Relaxed structures from a DFT study of the coincidence interface of Cu(111) with Al-terminated α-Al2O3(0001)

They can include metastable forms and reference structures, such as a clean host or a free molecule. Learned potentials proposed many of the starting structures, and made any amorphous part.

A slab (Al32Cu94O48), relaxed in r2SCAN with the first 2 atoms held:
174
Lattice="8.8491 2.1896 0 -6.3208 6.5688 0 0 0 44.8052" pbc="T T F"
O 5.29 4.104 11.66
Cu 3.793 7.301 26.195
Al 0 0.002 6.957
Al 4.425 1.097 6.957
Al -3.16 3.287 6.957
Al 1.264 4.381 6.957
O -1.11 1.208 7.222
O 3.315 2.303 7.222
O 0.775 2.818 7.222
O -1.561 3.645 7.222
O 5.2 3.912 7.222
O -4.27 4.492 7.222
O 2.863 4.74 7.222
O 0.155 5.587 7.222
O -2.385 6.102 7.222
O -4.722 6.929 7.222
O 2.039 7.197 7.222
O -0.297 8.024 7.222
Al 1.896 1.827 8.171
Al 6.321 2.922 8.171
Al -1.264 5.111 8.171
Al 3.161 6.206 8.171
Al -0.632 2.557 8.411
Al 3.793 3.652 8.411
Al -3.792 5.841 8.411
Al 0.632 6.936 8.411
O 2.885 0.796 9.43
O 0.509 1.486 9.429
O 7.31 1.891 9.429
O 4.934 2.581 9.429
O 2.295 3.199 9.429
O -0.275 4.08 9.429
O 6.72 4.293 9.429
O -2.651 4.771 9.43
O 4.149 5.175 9.429
O 1.773 5.865 9.429
O -0.865 6.483 9.429
O 3.559 7.578 9.43
Al 0 0.002 10.342
Al 4.425 1.097 10.342
Al -3.16 3.287 10.342
Al 1.264 4.381 10.342
Al 1.896 1.827 10.748
Al 6.321 2.922 10.748
Al -1.264 5.111 10.748
Al 3.161 6.206 10.748
O 1.388 0.343 11.66
O -0.988 1.033 11.66
O 5.812 1.438 11.66
O 3.436 2.128 11.66
O 0.866 3.01 11.66
O -1.773 3.627 11.66
O -4.149 4.318 11.66
O 2.652 4.722 11.66
O 0.276 5.412 11.66
O -2.295 6.294 11.66
O 2.13 7.389 11.66
Al -0.632 2.557 12.679
Al 3.793 3.652 12.679
Al -3.792 5.841 12.679
Al 0.632 6.936 12.679
Al 0 0.002 12.919
Al 4.425 1.097 12.919
Al -3.16 3.287 12.919
Al 1.264 4.381 12.919
O 0.298 1.469 13.868
O -2.039 2.296 13.868
O 4.722 2.563 13.868
O 2.386 3.391 13.868
O -0.154 3.906 13.868
O -2.863 4.753 13.868
O 4.27 5.001 13.868
O -5.199 5.58 13.868
O 1.562 5.848 13.868
O -0.775 6.675 13.868
O -3.315 7.19 13.868
O 1.11 8.285 13.868
Al 1.896 1.827 14.133
Al 6.321 2.922 14.133
Al -1.264 5.111 14.133
Al 3.161 6.206 14.133
Cu -1.264 1.462 24.154
Cu 1.264 1.462 24.154
Cu 3.793 1.463 24.155
Cu -2.528 3.65 24.155
Cu -0.001 3.652 24.153
Cu 2.529 3.651 24.153
Cu 5.057 3.651 24.154
Cu -3.792 5.841 24.15
Cu -1.264 5.841 24.154
Cu 1.265 5.842 24.153
Cu 3.793 5.841 24.154
Cu 0 8.031 24.154
Cu 2.527 8.031 24.155
Cu 0 0.732 26.196
Cu 2.529 0.732 26.195
Cu -1.264 2.922 26.197
Cu 1.265 2.922 26.195
Cu 3.792 2.922 26.197
Cu 6.321 2.922 26.2
Cu -2.528 5.111 26.195
Cu 0 5.11 26.195
Cu 2.528 5.112 26.195
Cu 5.057 5.112 26.196
Cu -1.264 7.301 26.196
Cu 1.264 7.3 26.197
Cu 0.002 2.192 28.251
Cu 2.529 2.191 28.252
Cu 5.055 2.191 28.255
Cu 7.587 2.19 28.255
Cu -3.791 4.38 28.256
Cu -1.265 4.381 28.252
Cu 1.264 4.381 28.255
Cu 3.792 4.383 28.251
Cu 6.321 4.383 28.255
Cu -5.058 6.571 28.256
Cu -2.528 6.572 28.256
Cu -0.001 6.57 28.251
Cu 2.529 6.572 28.252
Cu -1.261 1.464 30.312
Cu 1.266 1.462 30.318
Cu 3.79 1.463 30.322
Cu -2.526 3.653 30.322
Cu -0.002 3.651 30.314
Cu 2.53 3.65 30.314
Cu 5.054 3.653 30.312
Cu -3.792 5.841 30.315
Cu -1.265 5.839 30.318
Cu 1.264 5.843 30.314
Cu 3.792 5.843 30.318
Cu 0 8.027 30.312
Cu 2.529 8.028 30.322
Cu 0.002 0.731 32.376
Cu 2.528 0.728 32.388
Cu -1.261 2.919 32.384
Cu 1.263 2.924 32.376
Cu 3.793 2.926 32.384
Cu 6.321 2.922 32.358
Cu -2.531 5.114 32.388
Cu 0.003 5.111 32.376
Cu 2.527 5.109 32.376
Cu 5.056 5.114 32.376
Cu -1.266 7.299 32.376
Cu 1.26 7.3 32.384
Cu 3.796 7.302 32.388
Cu 0.006 2.186 34.441
Cu 2.524 2.194 34.43
Cu 5.062 2.198 34.43
Cu 7.577 2.193 34.43
Cu -1.259 4.384 34.43
Cu 3.795 4.39 34.441
Cu 6.324 4.373 34.43
Cu -0.008 6.569 34.441
Cu 2.529 6.566 34.43
Cu -3.799 4.374 34.454
Cu 1.264 4.381 34.453
Cu -5.059 6.58 34.454
Cu -2.519 6.569 34.454
Cu -1.248 1.413 36.498
Cu 3.782 1.433 36.471
Cu 1.275 1.474 36.532
Cu -2.548 3.675 36.471
Cu 0.013 3.654 36.493
Cu 2.52 3.661 36.493
Cu 5.091 3.69 36.498
Cu -3.792 5.841 36.486
Cu -1.259 5.826 36.532
Cu 1.26 5.829 36.493
Cu 3.777 5.844 36.532
Cu -0.05 8.041 36.498
Cu 2.559 8.036 36.471
Cu -1.308 2.904 38.306
Cu 3.83 2.892 38.306
Cu 1.271 7.348 38.306

A slab (Al32Cu94O48), relaxed in r2SCAN with the first 2 atoms held:
174
Lattice="8.8491 2.1896 0 -6.3208 6.5688 0 0 0 43.6817" pbc="T T F"
O 5.287 4.106 14.316
Cu 3.793 7.3 28.847
Cu -1.279 1.38 6.429
Cu 5.134 3.678 6.429
Cu -0.062 8.083 6.429
Cu 2.434 3.63 6.587
Cu 0.029 3.742 6.587
Cu 1.329 5.769 6.587
Cu 3.766 1.51 6.812
Cu -2.472 3.649 6.812
Cu 2.499 7.982 6.812
Cu 1.176 1.416 6.986
Cu 3.876 5.786 6.986
Cu -1.259 5.939 6.986
Cu -3.793 5.84 7.089
Cu -0.725 2.517 8.386
Cu 3.872 3.59 8.386
Cu 0.645 7.034 8.386
Al -3.195 3.368 9.227
Al 1.264 4.38 9.18
Al -6.233 6.559 9.227
Al -1.95 7.594 9.227
O -1.043 1.154 9.88
O 3.382 2.281 9.908
O 0.773 2.88 9.882
O -1.613 3.596 9.908
O 5.212 3.996 9.88
O -4.276 4.477 9.908
O 2.809 4.706 9.882
O 0.21 5.555 9.882
O -2.37 6.102 9.908
O -4.731 6.941 9.908
O 2.023 7.264 9.908
O -0.377 7.992 9.88
Al 1.9 1.834 10.835
Al 6.321 2.921 10.805
Al -1.259 5.103 10.835
Al 3.152 6.204 10.835
Al -3.793 5.84 11.078
Al -0.63 2.55 11.161
Al 3.796 3.656 11.161
Al 0.626 6.936 11.161
O 2.879 0.801 12.096
O 0.517 1.498 12.105
O 7.3 1.9 12.088
O 4.948 2.583 12.088
O 2.293 3.192 12.096
O -0.28 4.083 12.096
O 6.715 4.279 12.088
O -2.643 4.772 12.096
O 4.134 5.175 12.105
O 1.779 5.866 12.096
O -0.859 6.469 12.105
O 3.557 7.568 12.096
Al 4.421 1.093 12.991
Al -3.161 3.29 12.991
Al 1.264 4.38 13.002
Al -6.317 6.568 12.991
Al 1.899 1.82 13.422
Al 6.321 2.921 13.416
Al -1.27 5.11 13.422
Al 3.163 6.21 13.422
O -0.985 1.034 14.316
O 3.441 2.131 14.318
O 0.866 3.01 14.321
O -1.773 3.62 14.318
O -4.145 4.318 14.322
O 2.65 4.72 14.321
O 0.277 5.411 14.321
O -2.298 6.296 14.322
O -4.934 6.906 14.322
O 2.124 7.39 14.318
O -0.51 8.002 14.316
Al -0.632 2.555 15.343
Al 3.793 3.651 15.343
Al -3.793 5.84 15.345
Al 0.631 6.935 15.343
Al -0.001 0.001 15.577
Al 4.425 1.097 15.577
Al -3.16 3.285 15.577
Al 1.264 4.38 15.581
O 0.299 1.467 16.527
O -2.04 2.292 16.526
O 4.725 2.563 16.526
O 2.385 3.387 16.529
O -0.156 3.906 16.529
O -2.86 4.751 16.528
O 4.269 5.001 16.527
O -5.202 5.577 16.528
O 1.564 5.848 16.529
O -0.776 6.673 16.527
O -3.316 7.192 16.528
O 1.108 8.286 16.526
Al 1.896 1.826 16.81
Al 6.321 2.921 16.81
Al -1.264 5.111 16.81
Al 3.161 6.205 16.81
Cu -1.264 1.461 26.803
Cu 1.264 1.461 26.803
Cu 3.792 1.461 26.803
Cu -2.528 3.651 26.803
Cu 0 3.65 26.803
Cu 2.528 3.651 26.803
Cu 5.057 3.651 26.803
Cu -3.793 5.84 26.804
Cu -1.264 5.84 26.803
Cu 1.264 5.84 26.803
Cu 3.792 5.84 26.803
Cu 0 8.03 26.803
Cu 2.528 8.03 26.803
Cu 0 0.731 28.846
Cu 2.528 0.731 28.847
Cu -1.264 2.921 28.846
Cu 1.264 2.921 28.846
Cu 3.792 2.921 28.846
Cu 6.321 2.921 28.846
Cu -2.528 5.11 28.847
Cu 0 5.11 28.846
Cu 2.528 5.11 28.846
Cu 5.057 5.11 28.846
Cu -1.264 7.3 28.846
Cu 1.264 7.3 28.846
Cu 0 2.191 30.905
Cu 2.528 2.191 30.905
Cu 5.057 2.191 30.904
Cu 7.585 2.191 30.904
Cu -3.792 4.38 30.905
Cu -1.264 4.38 30.905
Cu 1.264 4.38 30.905
Cu 3.792 4.38 30.905
Cu 6.321 4.38 30.904
Cu -5.057 6.57 30.905
Cu -2.528 6.57 30.905
Cu 0 6.57 30.905
Cu 2.528 6.57 30.905
Cu -1.264 1.461 32.964
Cu 1.264 1.461 32.964
Cu 3.792 1.461 32.964
Cu -2.528 3.65 32.964
Cu 0 3.65 32.964
Cu 2.528 3.651 32.964
Cu 5.057 3.651 32.964
Cu -3.793 5.84 32.965
Cu -1.264 5.84 32.964
Cu 1.264 5.84 32.964
Cu 3.792 5.84 32.964
Cu 0 8.03 32.964
Cu 2.528 8.03 32.964
Cu 0 0.731 35.023
Cu 2.528 0.731 35.023
Cu -1.264 2.921 35.023
Cu 1.264 2.921 35.023
Cu 3.792 2.921 35.023
Cu 6.321 2.921 35.022
Cu -2.528 5.11 35.023
Cu 0 5.11 35.023
Cu 2.528 5.11 35.023
Cu 5.057 5.11 35.023
Cu -1.264 7.3 35.023
Cu 1.264 7.3 35.023
Cu 3.792 7.3 35.023
Cu 0 2.191 37.065
Cu 2.528 2.191 37.065
Cu 5.057 2.191 37.065
Cu 7.585 2.191 37.065
Cu -3.793 4.38 37.065
Cu -1.264 4.38 37.065
Cu 1.264 4.38 37.065
Cu 3.792 4.38 37.065
Cu 6.321 4.38 37.065
Cu -5.057 6.57 37.065
Cu -2.528 6.57 37.065
Cu 0 6.57 37.065
Cu 2.528 6.57 37.065

A slab (Al32Cu91O48), relaxed in r2SCAN with the first 2 atoms held:
171
Lattice="8.8491 2.1896 0 -6.3208 6.5688 0 0 0 43.0066" pbc="T T F"
O 5.287 4.105 11.659
Cu 3.79 7.301 26.194
Al -0.003 0.002 6.956
Al 4.422 1.097 6.956
Al -3.163 3.287 6.956
Al 1.261 4.382 6.956
O -1.112 1.208 7.22
O 3.312 2.303 7.22
O 0.772 2.818 7.22
O -1.564 3.645 7.22
O 5.197 3.913 7.22
O -4.273 4.492 7.22
O 2.86 4.74 7.22
O 0.152 5.587 7.22
O -2.388 6.102 7.22
O -4.725 6.929 7.22
O 2.036 7.197 7.22
O -0.3 8.024 7.22
Al 1.894 1.827 8.17
Al 6.318 2.922 8.17
Al -1.267 5.111 8.17
Al 3.158 6.206 8.17
Al -0.635 2.557 8.409
Al 3.79 3.652 8.409
Al -3.795 5.841 8.409
Al 0.629 6.936 8.409
O 2.882 0.796 9.428
O 0.506 1.486 9.428
O 7.307 1.891 9.428
O 4.931 2.581 9.428
O 2.292 3.199 9.428
O -0.278 4.08 9.428
O 6.717 4.294 9.428
O -2.654 4.771 9.428
O 4.146 5.175 9.428
O 1.77 5.866 9.428
O -0.868 6.483 9.428
O 3.556 7.578 9.428
Al -0.003 0.002 10.341
Al 4.422 1.097 10.341
Al -3.163 3.287 10.341
Al 1.261 4.382 10.34
Al 1.894 1.827 10.746
Al 6.318 2.922 10.746
Al -1.267 5.111 10.746
Al 3.158 6.206 10.746
O 1.385 0.343 11.658
O -0.991 1.033 11.659
O 5.809 1.438 11.659
O 3.433 2.128 11.658
O 0.863 3.01 11.658
O -1.776 3.628 11.658
O -4.152 4.318 11.658
O 2.649 4.722 11.658
O 0.273 5.413 11.658
O -2.298 6.294 11.658
O 2.127 7.389 11.658
Al -0.635 2.557 12.677
Al 3.79 3.652 12.677
Al -3.795 5.841 12.677
Al 0.629 6.936 12.677
Al -0.003 0.002 12.917
Al 4.422 1.097 12.917
Al -3.163 3.287 12.917
Al 1.261 4.382 12.916
O 0.295 1.469 13.866
O -2.042 2.296 13.866
O 4.719 2.564 13.866
O 2.383 3.391 13.866
O -0.157 3.906 13.866
O -2.866 4.753 13.866
O 4.267 5.001 13.866
O -5.202 5.581 13.866
O 1.559 5.848 13.866
O -0.778 6.675 13.866
O -3.317 7.19 13.866
O 1.107 8.285 13.866
Al 1.894 1.827 14.13
Al 6.318 2.922 14.131
Al -1.267 5.111 14.13
Al 3.158 6.206 14.13
Cu -1.267 1.462 24.152
Cu 1.261 1.462 24.152
Cu 3.79 1.462 24.152
Cu -2.531 3.652 24.152
Cu -0.003 3.652 24.152
Cu 2.526 3.652 24.152
Cu 5.054 3.652 24.152
Cu -3.795 5.841 24.152
Cu -1.267 5.841 24.152
Cu 1.261 5.841 24.152
Cu 3.79 5.841 24.152
Cu -0.003 8.031 24.152
Cu 2.526 8.031 24.152
Cu -0.003 0.732 26.194
Cu 2.525 0.732 26.194
Cu -1.267 2.922 26.194
Cu 1.261 2.922 26.194
Cu 3.79 2.922 26.194
Cu 6.318 2.922 26.194
Cu -2.531 5.112 26.194
Cu -0.003 5.111 26.194
Cu 2.526 5.111 26.194
Cu 5.054 5.111 26.194
Cu -1.267 7.301 26.194
Cu 1.262 7.301 26.194
Cu -0.003 2.192 28.25
Cu 2.526 2.192 28.25
Cu 5.054 2.192 28.25
Cu 7.582 2.192 28.25
Cu -3.795 4.382 28.251
Cu -1.267 4.382 28.25
Cu 1.261 4.382 28.25
Cu 3.79 4.382 28.25
Cu 6.318 4.382 28.25
Cu -5.059 6.571 28.251
Cu -2.531 6.571 28.251
Cu -0.003 6.571 28.25
Cu 2.526 6.571 28.25
Cu -1.267 1.462 30.312
Cu 1.261 1.462 30.312
Cu 3.79 1.462 30.312
Cu -2.531 3.652 30.312
Cu -0.003 3.652 30.312
Cu 2.526 3.652 30.312
Cu 5.054 3.652 30.312
Cu -3.795 5.841 30.312
Cu -1.267 5.841 30.312
Cu 1.261 5.841 30.312
Cu 3.79 5.841 30.312
Cu -0.003 8.031 30.312
Cu 2.526 8.031 30.312
Cu -0.003 0.732 32.373
Cu 2.526 0.732 32.373
Cu -1.267 2.922 32.373
Cu 1.261 2.922 32.373
Cu 3.79 2.922 32.373
Cu 6.318 2.922 32.373
Cu -2.531 5.111 32.373
Cu -0.003 5.111 32.373
Cu 2.526 5.111 32.373
Cu 5.054 5.111 32.373
Cu -1.267 7.301 32.373
Cu 1.261 7.301 32.373
Cu 3.79 7.301 32.373
Cu -0.003 2.192 34.429
Cu 2.526 2.192 34.429
Cu 5.054 2.192 34.429
Cu 7.582 2.192 34.429
Cu -3.795 4.382 34.429
Cu -1.267 4.382 34.429
Cu 1.261 4.382 34.429
Cu 3.79 4.382 34.429
Cu 6.318 4.382 34.429
Cu -5.059 6.571 34.429
Cu -2.531 6.571 34.429
Cu -0.003 6.571 34.429
Cu 2.526 6.571 34.429
Cu -1.267 1.462 36.471
Cu 1.261 1.462 36.471
Cu 3.79 1.462 36.471
Cu -2.531 3.652 36.471
Cu -0.003 3.652 36.471
Cu 2.526 3.652 36.471
Cu 5.054 3.652 36.471
Cu -3.795 5.841 36.471
Cu -1.267 5.841 36.471
Cu 1.261 5.841 36.471
Cu 3.79 5.841 36.471
Cu -0.003 8.031 36.471
Cu 2.526 8.031 36.471
